Relaxed surfaces of Ag2HgSnS4 (I-4)

Miller indices refer to the conventional cell with roughly a = 5.9 Å, c = 11.3 Å. A slab's termination, or an adsorbate's site, needn't be the most stable one. Unless it was free, the lattice is the bulk crystal's, which may come from another functional.

A (101) slab (6 Ag, 3 Hg, 12 S and 3 Sn atoms), relaxed in r2SCAN+rVV10 with the first 10 atoms held:
24
Lattice="5.8569 0 0 -2.9284 6.3897 0 0 0 29.3054" pbc="T T F"
S 1.395 5.615 11.694
Ag 2.928 3.705 12.406
S 1.421 1.784 13.14
Ag 0 6.229 13.707
S -1.395 4.233 14.373
Sn 0 2.363 15.008
S 4.436 0.505 15.62
Hg 2.928 4.887 16.31
S 1.395 2.93 16.9
Ag 2.928 1.021 17.611
S 1.002 4.491 7.644
Ag 2.827 5.9 8.168
Ag 2.606 3.07 8.857
S 1.65 0.711 9.196
Sn 0.016 5.104 9.766
S -1.387 3.228 10.405
Hg -0.02 1.177 11.199
S -1.495 5.478 18.284
Ag 0.191 3.745 19.06
S 4.627 1.645 19.399
Sn 3.004 6.132 20.226
Hg 2.635 2.186 20.855
S 1.547 4.392 21.017
S 1.554 0.288 21.974

A (100) slab (8 Ag, 4 Hg, 16 S and 4 Sn atoms), relaxed in r2SCAN+rVV10:
32
Lattice="5.8569 0 0 0 11.3582 0 0 0 26.0278" pbc="T T F"
S 1.809 1.526 7.093
S 4.081 9.754 7.063
Sn 2.926 11.224 8.439
Hg 0.06 1.743 8.598
Ag 5.684 9.386 8.749
Ag 2.953 5.623 9.79
S 1.063 4.23 10.004
S 4.114 1.38 10.063
S 4.702 7.19 10.094
S 1.587 10.107 10.173
Ag 5.741 0.104 11.538
Ag 2.793 3.124 11.461
Hg 2.962 8.41 11.497
Sn 0.026 5.686 11.622
S 1.531 1.434 12.993
S 4.427 4.299 12.963
S 1.398 7.113 13.035
S 4.358 9.978 13.064
Sn 2.902 0.007 14.406
Hg 5.823 2.731 14.531
Ag 3.044 5.783 14.489
Ag 0.135 8.803 14.567
S 4.083 1.511 15.934
S 1.342 4.428 15.855
S 4.671 7.059 15.965
S 1.866 9.909 16.023
Ag 5.833 11.302 16.238
Ag 3.101 3.706 17.278
Hg 2.869 7.423 17.429
Sn 0.002 5.545 17.588
S 1.119 7.206 18.935
S 4.705 4.075 18.965

A (101) slab (12 Ag, 6 Hg, 24 S and 6 Sn atoms), relaxed in r2SCAN+rVV10 with the first 22 atoms held:
48
Lattice="5.8569 0 0 0 12.7793 0 0 0 30.0167" pbc="T T F"
S 1.395 5.615 11.694
S 4.324 12.004 11.694
Ag 2.928 3.705 12.406
Ag 0 10.095 12.406
S 1.421 1.784 13.14
S 4.35 8.174 13.14
Ag 0 6.229 13.707
Ag 2.928 12.619 13.707
S 4.461 4.233 14.373
S 1.533 10.623 14.373
Sn 0 2.363 15.008
Sn 2.928 8.753 15.008
S 4.436 0.505 15.62
S 1.507 6.895 15.62
Hg 2.928 4.887 16.31
Hg 0 11.277 16.31
S 1.395 2.93 16.9
S 4.324 9.32 16.9
Ag 2.928 1.021 17.611
Ag 0 7.411 17.611
S 4.35 5.49 18.345
S 1.421 11.879 18.345
S 1.191 4.256 7.73
S 4.088 10.609 7.785
Ag 0.048 12.036 8.25
Ag 2.873 3.271 9.049
S 4.534 6.821 9.003
S 1.812 0.587 9.127
Ag 5.599 9.093 9.097
Sn 0.133 5.004 9.661
Sn 2.978 11.32 9.781
S 4.632 3.186 10.639
S 1.639 9.475 10.587
Hg 0.092 1.044 10.923
Hg 3.099 7.3 10.927
Ag 0.202 3.72 18.938
Ag 3.167 10.189 18.994
S 4.572 1.639 19.468
S 1.721 8.022 19.471
Sn 2.953 6.022 20.223
Sn 5.845 12.458 20.197
Hg 2.619 2.226 20.807
Hg 5.808 7.666 20.984
S 4.768 10.446 20.96
S 1.41 4.366 21.052
Ag 2.886 11.657 21.673
S 1.236 0.505 22.119
S 4.07 6.739 22.232

A (112) slab (8 Ag, 4 Hg, 16 S and 4 Sn atoms), relaxed in r2SCAN+rVV10 with the first 8 atoms held:
32
Lattice="7.0288 0 0 0 8.2829 0 0 0 27.6782" pbc="T T F"
S 2.083 4.16 13.786
S 5.64 1.992 13.892
S 5.618 6.291 13.922
S 1.989 8.265 13.914
Sn 6.737 0 14.715
Hg 3.223 2.071 14.715
Ag 6.737 4.141 14.715
Ag 3.223 6.212 14.715
S 3.707 6.626 6.863
S 0.016 8.262 7.129
S 3.848 2.283 7.247
Hg 1.628 1.596 7.925
Sn 4.803 0.159 7.993
Ag 4.029 4.681 8.271
Ag 1.723 6.666 8.311
S 4.478 0.1 10.412
S 1.02 2.232 10.431
S 0.978 6.135 10.573
S 4.433 4.139 10.666
Ag 2.034 0.075 11.337
Ag 5.737 2.057 11.369
Sn 2.122 4.155 11.373
Hg 5.535 6.333 11.376
S 6.701 8.083 17.122
S 3.102 2.365 17.265
S 6.336 4.003 17.253
S 3.266 6.265 17.279
Ag 4.283 0.259 17.474
Ag 0.703 1.979 17.531
Hg 0.961 5.697 17.467
Sn 4.181 4.263 18.487
S 4.037 4.234 20.706

A (103) slab (8 Ag, 4 Hg, 16 S and 4 Sn atoms), relaxed in r2SCAN+rVV10 with the first 12 atoms held:
32
Lattice="5.8569 0 0 -2.9284 10.4611 0 0 0 26.7032" pbc="T T F"
Ag 2.928 0.624 11.174
S 1.395 2.634 11.508
Hg 2.928 4.625 11.969
S 1.507 6.709 12.37
Sn 2.928 8.625 12.764
S 4.461 0.102 13.144
Ag 0 2.165 13.559
S 4.35 4.134 14.035
Ag 0 6.166 14.354
S -1.533 8.176 14.687
Hg 0 10.167 15.149
S 1.507 1.791 15.55
S 1.12 3.316 7.506
S 1.353 7.469 7.857
Ag 2.857 1.932 8.29
Ag 2.412 5.271 8.451
Hg 2.927 8.439 9.23
S 4.67 0.82 9.306
Sn -0.058 2.932 9.544
S 4.458 4.955 9.957
Ag 0.342 6.847 10.046
S -1.334 8.9 10.949
Sn 2.962 3.655 15.941
S 1.728 5.76 16.238
Ag 3.217 7.758 16.961
S 1.438 9.625 17.223
Ag -0.037 1.382 17.633
Hg -0.201 5.281 17.63
S 4.208 3.323 17.985
Sn -0.517 9.373 18.582
S -1.292 7.166 19.006
S 1.412 0.695 19.581
